Relaxed structures from a DFT study of an adatom of S on free-standing monolayer 2H-MoSe2

They can include metastable forms and reference structures, such as a clean host or a free molecule. Learned potentials proposed many of the starting structures, and made any amorphous part.

A slab (Mo36SSe72, charge +2), relaxed in r2SCAN+rVV10:
109
Lattice="19.822 0 0 -9.911 17.1663 0 0 0 19" pbc="T T F"
Se 0.011 1.923 6.845
Se 16.509 1.929 6.846
Se 9.927 13.335 6.849
Se -8.244 16.213 6.848
Se 3.304 1.906 6.869
Se 6.607 1.909 6.869
Se 9.91 1.904 6.871
Se 13.206 1.905 6.867
Se -1.654 4.766 6.872
Se 1.654 4.778 6.867
Se 4.959 4.768 6.869
Se 8.255 4.764 6.868
Se 11.558 4.772 6.87
Se 14.866 4.772 6.869
Se -3.305 7.635 6.871
Se 0.003 7.63 6.873
Se 3.299 7.628 6.871
Se 6.603 7.629 6.87
Se 9.913 7.625 6.87
Se 13.211 7.626 6.87
Se -4.951 10.488 6.872
Se -1.655 10.488 6.875
Se 1.65 10.494 6.875
Se 4.955 10.485 6.872
Se 8.255 10.482 6.867
Se 11.564 10.488 6.87
Se -6.609 13.349 6.873
Se 0.003 13.349 6.876
Se 3.299 13.348 6.877
Se 6.591 13.342 6.856
Se -3.304 13.354 6.874
Se -4.946 16.21 6.867
Se -1.654 16.207 6.872
Se 1.645 16.214 6.872
Se 4.941 16.206 6.856
Se 8.255 16.209 6.895
Mo 0.041 0.028 8.505
Mo 6.61 0.003 8.531
Mo 16.473 0.041 8.509
Mo 18.173 2.842 8.522
Mo 1.647 2.87 8.523
Mo 4.952 2.86 8.528
Mo 8.261 2.858 8.53
Mo 11.561 2.865 8.529
Mo 14.862 2.859 8.525
Mo -3.306 5.728 8.53
Mo -0.001 5.72 8.53
Mo 3.307 5.72 8.53
Mo 6.609 5.724 8.53
Mo 9.902 5.718 8.53
Mo 13.215 5.719 8.53
Mo -1.649 8.579 8.534
Mo 1.653 8.587 8.534
Mo 4.949 8.579 8.532
Mo 8.261 8.577 8.529
Mo 11.563 8.584 8.531
Mo 14.86 8.58 8.532
Mo -6.604 11.438 8.531
Mo -3.303 11.448 8.534
Mo -0.006 11.442 8.536
Mo 3.308 11.439 8.536
Mo 6.606 11.446 8.527
Mo 9.905 11.442 8.526
Mo 8.268 14.242 8.511
Mo -4.96 14.306 8.531
Mo -1.648 14.302 8.535
Mo 1.653 14.311 8.536
Mo 4.955 14.306 8.533
Mo 11.553 14.315 8.525
Mo -6.603 17.155 8.524
Mo -0.008 17.164 8.533
Mo 3.304 17.16 8.527
Se 8.247 16.2 10.083
Se 0.01 1.906 10.188
Se 3.3 1.904 10.181
Se 6.605 1.91 10.19
Se 9.912 1.907 10.191
Se 13.209 1.906 10.187
Se 16.511 1.915 10.191
Se -1.654 4.756 10.183
Se 1.652 4.771 10.189
Se 4.958 4.766 10.19
Se 8.254 4.764 10.193
Se 11.559 4.771 10.19
Se 14.867 4.766 10.188
Se -3.306 7.631 10.193
Se 0.002 7.626 10.193
Se 3.301 7.625 10.194
Se 6.606 7.63 10.191
Se 9.912 7.626 10.19
Se 13.21 7.625 10.193
Se -4.954 10.489 10.194
Se -1.656 10.486 10.196
Se 1.651 10.493 10.196
Se 4.961 10.486 10.193
Se 8.256 10.483 10.189
Se 11.559 10.491 10.189
Se 6.609 13.347 10.193
Se 9.915 13.343 10.192
Se -6.617 13.353 10.186
Se -3.307 13.355 10.194
Se 0.003 13.351 10.196
Se 3.304 13.35 10.195
Se -8.259 16.223 10.188
Se -4.952 16.213 10.191
Se -1.656 16.21 10.195
Se 1.649 16.219 10.194
Se 4.955 16.219 10.192
S 8.224 16.183 12.155

A slab (Mo36SSe72, charge +1, net moment 1 μB), relaxed in r2SCAN+rVV10:
109
Lattice="19.822 0 0 -9.911 17.1663 0 0 0 19" pbc="T T F"
Se 0.008 1.923 6.848
Se 16.512 1.927 6.846
Se 6.593 13.34 6.85
Se 9.927 13.335 6.846
Se -8.243 16.211 6.849
Se 3.304 1.907 6.869
Se 6.608 1.908 6.869
Se 9.91 1.906 6.868
Se 13.21 1.907 6.866
Se -1.652 4.768 6.872
Se 1.654 4.775 6.867
Se 4.957 4.768 6.868
Se 8.257 4.766 6.867
Se 11.56 4.77 6.867
Se 14.866 4.774 6.867
Se -3.304 7.633 6.871
Se 0.001 7.63 6.872
Se 3.301 7.629 6.87
Se 6.605 7.628 6.867
Se 9.912 7.626 6.867
Se 13.214 7.628 6.869
Se -4.952 10.49 6.871
Se -1.653 10.489 6.874
Se 1.65 10.492 6.872
Se 4.952 10.485 6.867
Se 8.258 10.485 6.863
Se 11.567 10.487 6.867
Se 3.3 13.349 6.872
Se -6.606 13.35 6.871
Se -3.303 13.352 6.872
Se 0.001 13.35 6.873
Se -4.948 16.211 6.867
Se -1.653 16.21 6.87
Se 1.646 16.213 6.868
Se 4.94 16.208 6.852
Se 8.257 16.21 6.891
Mo 0.043 0.026 8.505
Mo 6.609 0.002 8.528
Mo 9.908 -0.001 8.529
Mo 16.474 0.034 8.506
Mo 18.171 2.847 8.521
Mo 1.647 2.867 8.523
Mo 4.955 2.861 8.526
Mo 8.26 2.86 8.527
Mo 11.561 2.863 8.525
Mo 14.867 2.863 8.521
Mo -3.305 5.725 8.528
Mo 0.001 5.722 8.528
Mo 3.306 5.721 8.528
Mo 6.608 5.723 8.526
Mo 9.907 5.72 8.526
Mo 13.214 5.721 8.527
Mo -1.651 8.581 8.531
Mo 1.652 8.585 8.531
Mo 4.953 8.581 8.527
Mo 8.26 8.58 8.524
Mo 11.563 8.583 8.526
Mo 14.864 8.582 8.53
Mo -6.605 11.44 8.528
Mo -3.304 11.446 8.532
Mo -0.003 11.443 8.532
Mo 3.306 11.442 8.529
Mo 6.604 11.444 8.521
Mo 9.911 11.442 8.52
Mo 8.265 14.247 8.505
Mo -4.956 14.307 8.528
Mo -1.65 14.304 8.531
Mo 1.652 14.309 8.53
Mo 4.958 14.307 8.524
Mo 11.554 14.311 8.521
Mo -6.603 17.158 8.523
Mo 3.302 17.161 8.523
Se 8.251 16.201 10.078
Se 0.006 1.907 10.185
Se 3.303 1.906 10.18
Se 6.607 1.909 10.186
Se 9.912 1.908 10.186
Se 13.213 1.907 10.181
Se 16.511 1.911 10.185
Se -1.653 4.759 10.181
Se 1.653 4.771 10.187
Se 4.958 4.767 10.186
Se 8.257 4.766 10.186
Se 11.56 4.769 10.185
Se 14.866 4.768 10.184
Se -3.305 7.629 10.189
Se 0.002 7.627 10.189
Se 3.304 7.628 10.188
Se 6.607 7.63 10.184
Se 9.911 7.627 10.184
Se 13.212 7.627 10.187
Se -4.955 10.49 10.189
Se -1.654 10.488 10.191
Se 1.652 10.492 10.19
Se 4.959 10.488 10.186
Se 8.258 10.487 10.18
Se 11.561 10.49 10.184
Se 6.61 13.345 10.184
Se 9.911 13.343 10.185
Se -6.615 13.354 10.182
Se -3.305 13.354 10.189
Se 0.003 13.352 10.19
Se 3.307 13.352 10.185
Se -8.257 16.218 10.184
Se -4.953 16.213 10.187
Se -1.653 16.212 10.189
Se 1.65 16.216 10.187
Se 4.953 16.217 10.184
S 8.234 16.179 12.154

A slab (Mo36SSe72), relaxed in r2SCAN+rVV10:
109
Lattice="19.822 0 0 -9.911 17.1663 0 0 0 19" pbc="T T F"
Se 0.006 1.925 6.845
Se 16.513 1.925 6.845
Se 6.595 13.338 6.844
Se 9.924 13.338 6.844
Se -8.241 16.208 6.845
Se 4.938 16.208 6.845
Se 3.305 1.908 6.863
Se 6.609 1.907 6.863
Se 9.91 1.907 6.863
Se 13.214 1.908 6.863
Se -1.652 4.77 6.867
Se 1.653 4.774 6.862
Se 4.956 4.769 6.863
Se 8.259 4.768 6.863
Se 11.563 4.769 6.863
Se 14.865 4.774 6.862
Se -3.303 7.631 6.867
Se 0 7.631 6.867
Se 3.302 7.63 6.865
Se 6.607 7.628 6.862
Se 9.912 7.628 6.862
Se 13.216 7.63 6.865
Se -4.954 10.49 6.866
Se -1.652 10.49 6.869
Se 1.65 10.49 6.866
Se 4.951 10.486 6.862
Se 8.259 10.489 6.863
Se 11.568 10.486 6.862
Se -6.605 13.35 6.866
Se -3.302 13.35 6.866
Se -0.001 13.35 6.867
Se 3.302 13.35 6.866
Se -4.949 16.211 6.862
Se -1.652 16.211 6.865
Se 1.646 16.21 6.862
Se 8.259 16.213 6.886
Mo 0.045 0.025 8.501
Mo 6.608 0 8.521
Mo 9.91 0 8.521
Mo 16.474 0.025 8.501
Mo 1.649 2.867 8.517
Mo 4.957 2.862 8.519
Mo 8.259 2.861 8.52
Mo 11.561 2.862 8.519
Mo 14.87 2.866 8.517
Mo 18.17 2.853 8.516
Mo -3.305 5.723 8.523
Mo 0.002 5.723 8.522
Mo 3.305 5.722 8.521
Mo 6.607 5.722 8.52
Mo 9.911 5.722 8.52
Mo 13.214 5.722 8.521
Mo -4.955 8.583 8.524
Mo -1.652 8.582 8.525
Mo 1.651 8.583 8.524
Mo 4.956 8.582 8.521
Mo 8.259 8.581 8.519
Mo 11.563 8.582 8.521
Mo -6.607 11.442 8.522
Mo -3.304 11.444 8.525
Mo 0.001 11.444 8.525
Mo 3.304 11.442 8.522
Mo 6.601 11.444 8.516
Mo 9.918 11.444 8.516
Mo -4.953 14.306 8.522
Mo -1.652 14.304 8.524
Mo 1.65 14.306 8.522
Mo 4.962 14.309 8.515
Mo 8.259 14.253 8.5
Mo 11.557 14.309 8.515
Mo -6.604 17.16 8.516
Mo 3.3 17.16 8.517
Se 8.26 16.212 10.075
Se 0.006 1.908 10.177
Se 3.304 1.907 10.173
Se 6.607 1.908 10.178
Se 9.911 1.908 10.178
Se 13.215 1.907 10.173
Se 16.513 1.908 10.177
Se -1.652 4.762 10.175
Se 1.654 4.769 10.179
Se 4.957 4.768 10.178
Se 8.259 4.768 10.177
Se 11.562 4.768 10.178
Se 14.865 4.769 10.179
Se -3.304 7.628 10.182
Se 0 7.628 10.182
Se 3.305 7.629 10.179
Se 6.608 7.629 10.178
Se 9.91 7.629 10.178
Se 13.214 7.629 10.179
Se -4.956 10.491 10.182
Se -1.652 10.49 10.182
Se 1.653 10.491 10.182
Se 4.956 10.488 10.179
Se 8.259 10.491 10.172
Se 11.563 10.488 10.179
Se 6.61 13.346 10.176
Se 9.909 13.346 10.176
Se -6.613 13.355 10.175
Se -3.304 13.352 10.182
Se 0.001 13.352 10.182
Se 3.31 13.355 10.175
Se -8.255 16.217 10.177
Se -4.954 16.213 10.179
Se -1.652 16.213 10.179
Se 1.651 16.213 10.179
Se 4.952 16.217 10.177
S 8.263 16.208 12.156

A slab (Mo36SSe72), relaxed in HSE06:
109
Lattice="19.6876 0 0 -9.8438 17.05 0 0 0 19" pbc="T T F"
Se 0.005 1.91 6.851
Se 3.282 1.895 6.866
Se 6.564 1.894 6.864
Se 9.843 1.894 6.864
Se 13.124 1.895 6.866
Se 16.401 1.91 6.85
Se -1.64 4.736 6.869
Se 1.642 4.742 6.864
Se 4.923 4.737 6.865
Se 8.204 4.736 6.865
Se 11.485 4.737 6.865
Se 14.765 4.742 6.864
Se -3.28 7.579 6.868
Se 0 7.579 6.868
Se 3.28 7.578 6.867
Se 6.562 7.577 6.865
Se 9.845 7.577 6.865
Se 13.127 7.578 6.867
Se -4.92 10.419 6.869
Se -1.64 10.419 6.87
Se 1.64 10.419 6.868
Se 4.918 10.416 6.864
Se 8.204 10.419 6.866
Se 11.489 10.415 6.864
Se 6.552 13.249 6.85
Se 9.855 13.249 6.85
Se -6.562 13.261 6.869
Se -3.28 13.26 6.868
Se 0 13.26 6.868
Se 3.281 13.26 6.869
Se -8.187 16.099 6.85
Se -4.916 16.101 6.864
Se -1.64 16.101 6.867
Se 1.635 16.1 6.864
Se 4.906 16.099 6.851
Se 8.203 16.103 6.891
Mo 0.042 0.024 8.502
Mo 6.563 0 8.516
Mo 9.843 0 8.516
Mo 16.365 0.024 8.501
Mo 1.638 2.847 8.513
Mo 4.924 2.842 8.514
Mo 8.203 2.841 8.515
Mo 11.483 2.842 8.514
Mo 14.769 2.847 8.512
Mo 18.047 2.834 8.513
Mo -3.283 5.684 8.518
Mo 0.003 5.684 8.518
Mo 3.283 5.683 8.516
Mo 6.563 5.683 8.515
Mo 9.844 5.683 8.515
Mo 13.124 5.683 8.516
Mo -4.921 8.525 8.519
Mo -1.64 8.524 8.52
Mo 1.64 8.525 8.519
Mo 4.923 8.524 8.516
Mo 8.203 8.523 8.514
Mo 11.485 8.524 8.516
Mo -6.563 11.364 8.518
Mo -3.281 11.367 8.52
Mo 0.001 11.367 8.52
Mo 3.282 11.364 8.517
Mo 6.556 11.367 8.513
Mo 9.851 11.366 8.513
Mo -4.92 14.209 8.517
Mo -1.64 14.207 8.518
Mo 1.639 14.209 8.517
Mo 4.929 14.212 8.512
Mo 8.203 14.16 8.501
Mo 11.478 14.212 8.512
Mo -6.559 17.044 8.513
Mo 3.277 17.044 8.512
Se 8.203 16.102 10.069
Se 0.007 1.897 10.167
Se 3.282 1.894 10.161
Se 6.563 1.895 10.165
Se 9.844 1.895 10.165
Se 13.125 1.894 10.161
Se 16.4 1.897 10.167
Se -1.64 4.73 10.164
Se 1.643 4.738 10.167
Se 4.923 4.735 10.165
Se 8.203 4.736 10.165
Se 11.484 4.735 10.166
Se 14.764 4.737 10.167
Se -3.281 7.577 10.17
Se 0.001 7.577 10.17
Se 3.283 7.577 10.167
Se 6.564 7.577 10.166
Se 9.843 7.577 10.166
Se 13.125 7.577 10.167
Se -4.922 10.42 10.17
Se -1.64 10.419 10.169
Se 1.642 10.42 10.169
Se 4.922 10.417 10.167
Se 8.203 10.42 10.161
Se 11.485 10.417 10.167
Se -6.567 13.264 10.163
Se -3.282 13.261 10.169
Se 0.001 13.261 10.169
Se 3.286 13.264 10.164
Se 6.564 13.254 10.167
Se 9.843 13.254 10.167
Se -8.197 16.107 10.167
Se -4.919 16.103 10.167
Se -1.64 16.103 10.167
Se 1.638 16.103 10.167
Se 4.916 16.107 10.166
S 8.201 16.102 12.15

A slab (Mo36SSe72, charge -1, net moment 1 μB), relaxed in r2SCAN+rVV10:
109
Lattice="19.822 0 0 -9.911 17.1663 0 0 0 19" pbc="T T F"
Se 3.323 1.904 6.844
Se 16.501 1.904 6.844
Se -1.655 4.785 6.845
Se 1.657 4.785 6.845
Se -8.246 16.201 6.844
Se 8.249 16.201 6.844
Se 0.001 1.907 6.894
Se 6.614 1.906 6.858
Se 9.912 1.906 6.86
Se 13.21 1.906 6.859
Se 4.958 4.768 6.86
Se 8.262 4.769 6.858
Se 11.563 4.769 6.859
Se 14.866 4.769 6.86
Se -3.304 7.636 6.86
Se 0.001 7.631 6.863
Se 3.307 7.636 6.859
Se 6.608 7.632 6.858
Se 9.912 7.63 6.859
Se 13.216 7.632 6.858
Se -4.953 10.492 6.861
Se -1.65 10.493 6.863
Se 1.652 10.493 6.863
Se 4.955 10.492 6.861
Se 8.261 10.491 6.858
Se 11.564 10.491 6.858
Se -6.601 13.349 6.859
Se 6.603 13.349 6.859
Se -3.301 13.353 6.862
Se 0.001 13.352 6.864
Se 3.304 13.353 6.862
Se 9.912 13.351 6.86
Se -4.954 16.212 6.864
Se -1.649 16.212 6.863
Se 1.652 16.212 6.863
Se 4.956 16.212 6.864
Mo 3.298 0.004 8.512
Mo 6.611 0.002 8.516
Mo 9.912 0.001 8.518
Mo 13.214 0.002 8.517
Mo 16.526 0.005 8.512
Mo 1.702 2.888 8.501
Mo 4.961 2.855 8.512
Mo 8.263 2.862 8.515
Mo 11.562 2.862 8.515
Mo 14.863 2.856 8.512
Mo 18.121 2.888 8.502
Mo -3.301 5.728 8.512
Mo 0.001 5.717 8.512
Mo 3.303 5.728 8.512
Mo 6.61 5.724 8.512
Mo 9.912 5.723 8.513
Mo 13.214 5.724 8.513
Mo -4.956 8.585 8.515
Mo -1.651 8.586 8.516
Mo 1.654 8.586 8.516
Mo 4.958 8.585 8.515
Mo 8.26 8.585 8.513
Mo 11.564 8.585 8.513
Mo -6.607 11.444 8.515
Mo -3.302 11.447 8.518
Mo 0.001 11.445 8.519
Mo 3.305 11.446 8.517
Mo 6.609 11.444 8.515
Mo 9.912 11.444 8.513
Mo -8.251 14.306 8.512
Mo -4.953 14.304 8.517
Mo -1.651 14.306 8.519
Mo 1.654 14.306 8.519
Mo 4.956 14.304 8.516
Mo 8.254 14.305 8.512
Mo 9.912 17.11 8.501
Se 0.001 1.907 10.068
Se 3.313 1.912 10.172
Se 6.612 1.909 10.171
Se 9.912 1.908 10.171
Se 13.213 1.909 10.171
Se 16.511 1.912 10.172
Se -1.657 4.773 10.171
Se 1.659 4.773 10.171
Se 4.958 4.768 10.164
Se 8.261 4.77 10.168
Se 11.563 4.771 10.169
Se 14.866 4.769 10.165
Se -3.305 7.632 10.17
Se 0.001 7.625 10.168
Se 3.307 7.632 10.17
Se 6.609 7.63 10.169
Se 9.912 7.63 10.168
Se 13.215 7.63 10.169
Se -4.955 10.491 10.171
Se -1.65 10.491 10.173
Se 1.653 10.491 10.173
Se 4.958 10.49 10.17
Se 8.262 10.491 10.169
Se 11.563 10.491 10.169
Se -6.605 13.35 10.171
Se -3.303 13.353 10.174
Se 0.001 13.352 10.173
Se 3.306 13.353 10.174
Se 6.607 13.35 10.171
Se 9.912 13.351 10.165
Se -8.258 16.206 10.172
Se -4.959 16.216 10.168
Se -1.65 16.214 10.173
Se 1.653 16.214 10.173
Se 4.961 16.215 10.168
Se 8.261 16.205 10.172
S 0 1.9 12.156

A slab (Mo36SSe72, charge -2), relaxed in r2SCAN+rVV10:
109
Lattice="19.822 0 0 -9.911 17.1663 0 0 0 19" pbc="T T F"
Se 0.005 1.908 6.639
Se 4.955 4.767 6.749
Se 14.869 4.768 6.749
Se 9.913 13.353 6.75
Se 3.28 1.917 6.77
Se 6.603 1.902 6.751
Se 9.914 1.903 6.751
Se 13.224 1.902 6.75
Se 16.547 1.92 6.77
Se -1.648 4.74 6.771
Se 1.649 4.742 6.769
Se 8.26 4.764 6.751
Se 11.566 4.765 6.751
Se -3.294 7.628 6.75
Se 0.002 7.613 6.755
Se 3.298 7.626 6.751
Se 6.605 7.63 6.751
Se 9.913 7.629 6.752
Se 13.221 7.631 6.751
Se -4.949 10.493 6.751
Se -1.647 10.489 6.754
Se 1.652 10.489 6.753
Se 4.954 10.493 6.752
Se 8.259 10.494 6.752
Se 11.568 10.494 6.752
Se -6.603 13.359 6.751
Se -3.301 13.354 6.754
Se 0.002 13.352 6.752
Se 3.306 13.354 6.753
Se 6.609 13.36 6.751
Se -8.28 16.229 6.771
Se -4.968 16.22 6.755
Se -1.652 16.211 6.753
Se 1.657 16.211 6.753
Se 4.972 16.221 6.754
Se 8.284 16.229 6.77
Mo 3.299 0.003 8.415
Mo 16.528 0.005 8.414
Mo 0.002 0.117 8.417
Mo -1.548 2.802 8.417
Mo 1.556 2.804 8.418
Mo 4.97 2.873 8.41
Mo 8.26 2.854 8.407
Mo 11.568 2.854 8.407
Mo 14.855 2.875 8.41
Mo 0.001 5.714 8.415
Mo 3.322 5.726 8.41
Mo 6.608 5.721 8.406
Mo 9.913 5.719 8.406
Mo 13.217 5.722 8.406
Mo 16.501 5.729 8.41
Mo -4.946 8.585 8.407
Mo -1.645 8.581 8.41
Mo 1.648 8.582 8.41
Mo 4.951 8.585 8.407
Mo 8.259 8.584 8.406
Mo 11.567 8.585 8.406
Mo -6.6 11.449 8.407
Mo -3.299 11.446 8.409
Mo 0.002 11.446 8.409
Mo 3.304 11.445 8.408
Mo 6.605 11.45 8.407
Mo 9.913 11.445 8.406
Mo -4.952 14.31 8.411
Mo -1.648 14.305 8.409
Mo 1.653 14.304 8.409
Mo 4.957 14.311 8.41
Mo 8.267 14.288 8.411
Mo 11.562 14.285 8.41
Mo -3.305 17.162 8.41
Mo 0.002 17.164 8.408
Mo 3.31 17.163 8.41
Se 3.293 1.917 10.07
Se 6.605 1.904 10.068
Se 9.914 1.905 10.063
Se 13.221 1.904 10.068
Se 16.534 1.918 10.07
Se -1.654 4.751 10.069
Se 1.655 4.752 10.07
Se 4.959 4.769 10.068
Se 8.26 4.766 10.062
Se 11.566 4.767 10.062
Se 14.866 4.77 10.068
Se -3.297 7.629 10.069
Se 0.002 7.616 10.07
Se 3.301 7.627 10.068
Se 6.607 7.629 10.062
Se 9.913 7.629 10.06
Se 13.219 7.63 10.062
Se -4.951 10.492 10.064
Se -1.648 10.49 10.066
Se 1.652 10.49 10.066
Se 4.956 10.492 10.063
Se 8.26 10.492 10.062
Se 11.566 10.492 10.062
Se 9.914 13.349 10.068
Se -6.603 13.356 10.069
Se -3.301 13.354 10.066
Se 0.003 13.352 10.066
Se 3.306 13.354 10.066
Se 6.609 13.357 10.068
Se -8.274 16.218 10.069
Se -4.965 16.219 10.07
Se -1.651 16.212 10.066
Se 1.656 16.212 10.065
Se 4.97 16.22 10.07
Se 8.277 16.22 10.07
Se 0.005 1.908 10.202
S 0.019 1.906 12.361

A slab (Mo36SSe72, charge -2, net moment 2 μB), relaxed in r2SCAN+rVV10:
109
Lattice="19.822 0 0 -9.911 17.1663 0 0 0 19" pbc="T T F"
Se 0.006 1.909 6.741
Se 3.301 1.909 6.776
Se 6.608 1.904 6.774
Se 9.914 1.906 6.775
Se 13.218 1.905 6.773
Se 16.528 1.911 6.777
Se -1.649 4.764 6.775
Se 1.653 4.763 6.776
Se 4.956 4.768 6.774
Se 8.26 4.767 6.774
Se 11.566 4.766 6.773
Se 14.872 4.768 6.774
Se -3.298 7.629 6.774
Se 0.003 7.623 6.777
Se 3.302 7.63 6.774
Se 6.608 7.63 6.774
Se 9.914 7.63 6.773
Se 13.219 7.63 6.773
Se -4.951 10.492 6.775
Se -1.649 10.491 6.776
Se 1.653 10.49 6.776
Se 4.957 10.493 6.775
Se 8.26 10.493 6.774
Se 11.566 10.492 6.773
Se -6.604 13.356 6.774
Se -3.301 13.352 6.776
Se 0.003 13.353 6.776
Se 3.306 13.354 6.776
Se 6.608 13.354 6.773
Se 9.914 13.355 6.774
Se -8.261 16.216 6.775
Se -4.958 16.217 6.777
Se -1.65 16.213 6.776
Se 1.656 16.212 6.776
Se 4.966 16.218 6.778
Se 8.268 16.218 6.777
Mo 0.006 0.03 8.428
Mo 3.301 0.003 8.431
Mo 6.608 0 8.431
Mo 9.914 -0.001 8.43
Mo 13.218 0.001 8.431
Mo 16.528 0.005 8.432
Mo -1.621 2.849 8.428
Mo 1.633 2.849 8.428
Mo 4.963 2.863 8.429
Mo 8.26 2.858 8.428
Mo 11.567 2.858 8.428
Mo 14.861 2.863 8.429
Mo -3.306 5.726 8.429
Mo 0.001 5.716 8.431
Mo 3.31 5.726 8.429
Mo 6.609 5.722 8.427
Mo 9.914 5.722 8.427
Mo 13.218 5.722 8.427
Mo -4.95 8.583 8.428
Mo -1.648 8.583 8.43
Mo 1.653 8.583 8.431
Mo 4.954 8.584 8.428
Mo 8.262 8.584 8.427
Mo 11.566 8.584 8.427
Mo -6.604 11.448 8.428
Mo -3.3 11.445 8.43
Mo 0.002 11.446 8.431
Mo 3.306 11.446 8.43
Mo 6.608 11.448 8.428
Mo 9.914 11.445 8.427
Mo -8.256 14.3 8.429
Mo -4.953 14.307 8.43
Mo -1.648 14.305 8.431
Mo 1.654 14.305 8.431
Mo 4.959 14.306 8.431
Mo 8.259 14.298 8.429
Se 0.005 1.909 10.113
Se 3.304 1.911 10.09
Se 6.608 1.906 10.086
Se 9.914 1.908 10.083
Se 13.218 1.907 10.087
Se 16.525 1.913 10.088
Se -1.652 4.766 10.09
Se 1.656 4.765 10.09
Se 4.958 4.769 10.083
Se 8.26 4.769 10.081
Se 11.566 4.768 10.081
Se 14.869 4.769 10.083
Se -3.299 7.628 10.085
Se 0.003 7.623 10.086
Se 3.304 7.629 10.086
Se 6.609 7.629 10.081
Se 9.914 7.63 10.08
Se 13.217 7.63 10.081
Se -4.952 10.491 10.082
Se -1.649 10.491 10.085
Se 1.654 10.49 10.085
Se 4.959 10.492 10.083
Se 8.261 10.492 10.081
Se 11.565 10.491 10.081
Se -6.605 13.354 10.085
Se -3.301 13.352 10.085
Se 0.003 13.353 10.085
Se 3.306 13.354 10.085
Se 6.609 13.354 10.087
Se 9.914 13.352 10.083
Se -8.26 16.213 10.091
Se -4.959 16.217 10.086
Se -1.651 16.213 10.085
Se 1.656 16.212 10.085
Se 4.966 16.218 10.085
Se 8.268 16.214 10.089
S 0.007 1.909 12.259

A slab (Mo36SSe72, charge -2), relaxed in r2SCAN+rVV10:
109
Lattice="19.822 0 0 -9.911 17.1663 0 0 0 19" pbc="T T F"
Se -0.018 1.896 6.64
Se 3.263 1.912 6.774
Se 6.588 1.893 6.754
Se 9.897 1.893 6.755
Se 13.205 1.893 6.754
Se 16.528 1.908 6.771
Se -1.662 4.733 6.77
Se 1.636 4.73 6.774
Se 4.942 4.759 6.752
Se 8.244 4.755 6.755
Se 11.55 4.755 6.755
Se 14.854 4.758 6.752
Se -3.31 7.617 6.755
Se -0.014 7.604 6.758
Se 3.282 7.619 6.754
Se 6.589 7.622 6.755
Se 9.897 7.62 6.756
Se 13.205 7.621 6.755
Se -4.966 10.484 6.756
Se -1.664 10.48 6.757
Se 1.635 10.48 6.758
Se 4.937 10.484 6.755
Se 8.242 10.485 6.755
Se 11.551 10.484 6.755
Se -3.318 13.345 6.757
Se -0.015 13.342 6.757
Se 3.289 13.345 6.757
Se 6.591 13.349 6.754
Se 9.897 13.344 6.752
Se -6.62 13.351 6.755
Se -8.294 16.22 6.77
Se -4.983 16.212 6.758
Se -1.668 16.202 6.758
Se 1.639 16.202 6.757
Se 4.954 16.211 6.757
Se 8.266 16.219 6.771
Mo -0.013 0.102 8.417
Mo -1.569 2.797 8.417
Mo 1.531 2.79 8.42
Mo 8.243 2.844 8.411
Mo 11.55 2.845 8.411
Mo 4.958 2.866 8.413
Mo 14.839 2.864 8.413
Mo -0.014 5.705 8.416
Mo 3.311 5.72 8.413
Mo 6.594 5.713 8.409
Mo 9.897 5.71 8.41
Mo 13.201 5.712 8.409
Mo 16.488 5.716 8.413
Mo -1.661 8.572 8.414
Mo 1.633 8.572 8.414
Mo 4.934 8.576 8.411
Mo 8.243 8.576 8.41
Mo 11.551 8.575 8.409
Mo 14.859 8.575 8.411
Mo -3.316 11.436 8.413
Mo -0.015 11.436 8.414
Mo 3.287 11.437 8.413
Mo 6.588 11.44 8.41
Mo 9.897 11.436 8.409
Mo 13.205 11.44 8.411
Mo -4.969 14.302 8.414
Mo -1.665 14.295 8.414
Mo 1.636 14.295 8.414
Mo 4.939 14.301 8.414
Mo 8.248 14.278 8.412
Mo 11.543 14.28 8.413
Mo -6.629 17.161 8.416
Mo -3.322 17.154 8.414
Mo -0.014 17.154 8.413
Mo 3.293 17.153 8.414
Mo 6.599 17.16 8.416
Se 3.276 1.911 10.071
Se 6.589 1.895 10.072
Se 9.897 1.896 10.068
Se 13.204 1.895 10.071
Se 16.518 1.908 10.07
Se -1.667 4.743 10.073
Se 1.642 4.741 10.071
Se 4.944 4.761 10.071
Se 8.244 4.757 10.066
Se 11.55 4.757 10.066
Se 14.851 4.76 10.071
Se -3.312 7.617 10.071
Se -0.014 7.605 10.073
Se 3.285 7.619 10.072
Se 6.591 7.621 10.066
Se 9.897 7.62 10.063
Se 13.203 7.62 10.066
Se -4.968 10.482 10.067
Se -1.665 10.48 10.07
Se 1.636 10.48 10.07
Se 4.939 10.482 10.067
Se 8.244 10.484 10.065
Se 11.549 10.484 10.066
Se -6.622 13.349 10.071
Se -3.319 13.345 10.07
Se -0.014 13.342 10.07
Se 3.289 13.344 10.07
Se 6.592 13.348 10.071
Se 9.896 13.341 10.071
Se -8.288 16.211 10.072
Se -4.983 16.211 10.073
Se -1.668 16.203 10.07
Se 1.639 16.202 10.07
Se 4.953 16.21 10.073
Se 8.26 16.21 10.07
Se -0.017 1.896 10.201
S -0.027 1.89 12.36
